Relaxed surfaces of V3C2Pd2 (R-3m)

Miller indices refer to the conventional cell with roughly a = 2.9 Å, c = 33.1 Å. A slab's termination, or an adsorbate's site, needn't be the most stable one. Unless it was free, the lattice is the bulk crystal's, which may come from another functional.

A (0001) slab (2 C, 2 Pd and 3 V atoms), relaxed in RPBE:
7
Lattice="2.9435 0 0 -1.4717 2.5491 0 0 0 23.3547" pbc="T T F"
Pd 0 0 7.298
V 0 1.699 9.393
C 1.472 0.85 10.424
V 0 0 11.677
C 0 1.699 12.931
V 1.472 0.85 13.962
Pd 0 0 16.057

A (0001) slab with CO added as an adsorbate (7 C, 1 O, 6 Pd and 9 V atoms), relaxed in RPBE with the first 12 atoms held:
23
Lattice="0 5.0983 0 -4.4152 2.5491 0 0 0 23.3547" pbc="T T F"
Pd 0 0 6.048
Pd -1.472 2.549 6.048
Pd -2.943 5.098 6.048
V -2.943 1.699 8.143
V 0 1.699 8.143
V -1.472 4.249 8.143
C -1.472 0.85 9.174
C -2.943 3.399 9.174
C 0 3.399 9.174
V 0 0 10.427
V -1.472 2.549 10.427
V -2.943 5.098 10.427
C -0.003 1.697 11.682
C -1.472 4.251 11.682
C -2.94 6.795 11.682
V -2.944 3.398 12.694
V 0 3.398 12.694
V -1.472 5.947 12.717
Pd -1.47 2.512 14.889
Pd -2.915 5.109 14.887
Pd -0.027 5.11 14.888
C -1.473 5.943 16.234
O -1.474 5.944 17.415

A (0001) slab with CO added as an adsorbate (7 C, 1 O, 6 Pd and 9 V atoms), relaxed in RPBE with the first 12 atoms held:
23
Lattice="0 5.0983 0 -4.4152 2.5491 0 0 0 23.3547" pbc="T T F"
Pd 0 0 6.048
Pd -1.472 2.549 6.048
Pd -2.943 5.098 6.048
V -2.943 1.699 8.143
V 0 1.699 8.143
V -1.472 4.249 8.143
C -1.472 0.85 9.174
C -2.943 3.399 9.174
C 0 3.399 9.174
V 0 0 10.427
V -1.472 2.549 10.427
V -2.943 5.098 10.427
C -2.947 1.702 11.676
C 0 1.694 11.676
C -1.468 4.25 11.676
V -1.479 0.854 12.701
V -2.936 3.403 12.701
V 0 3.391 12.701
Pd -1.469 2.546 14.786
Pd -2.941 5.095 14.786
Pd -4.411 2.548 14.982
C -4.414 7.633 16.938
O -0.003 5.067 18.092

A (0001) slab with CO added as an adsorbate (7 C, 1 O, 6 Pd and 9 V atoms), relaxed in RPBE with the first 12 atoms held:
23
Lattice="0 5.0983 0 -4.4152 2.5491 0 0 0 23.3547" pbc="T T F"
Pd 0 0 6.048
Pd -1.472 2.549 6.048
Pd -2.943 5.098 6.048
V -2.943 1.699 8.143
V 0 1.699 8.143
V -1.472 4.249 8.143
C -1.472 0.85 9.174
C -2.943 3.399 9.174
C 0 3.399 9.174
V 0 0 10.427
V -1.472 2.549 10.427
V -2.943 5.098 10.427
C -2.943 1.7 11.68
C 0 1.7 11.684
C -1.471 4.249 11.684
V -1.471 0.849 12.699
V -2.943 3.4 12.698
V 0 3.399 12.698
Pd -4.362 2.526 14.877
Pd -1.504 2.526 14.876
Pd -2.933 5.15 14.877
C -2.935 1.703 16.271
O -2.934 1.704 17.449
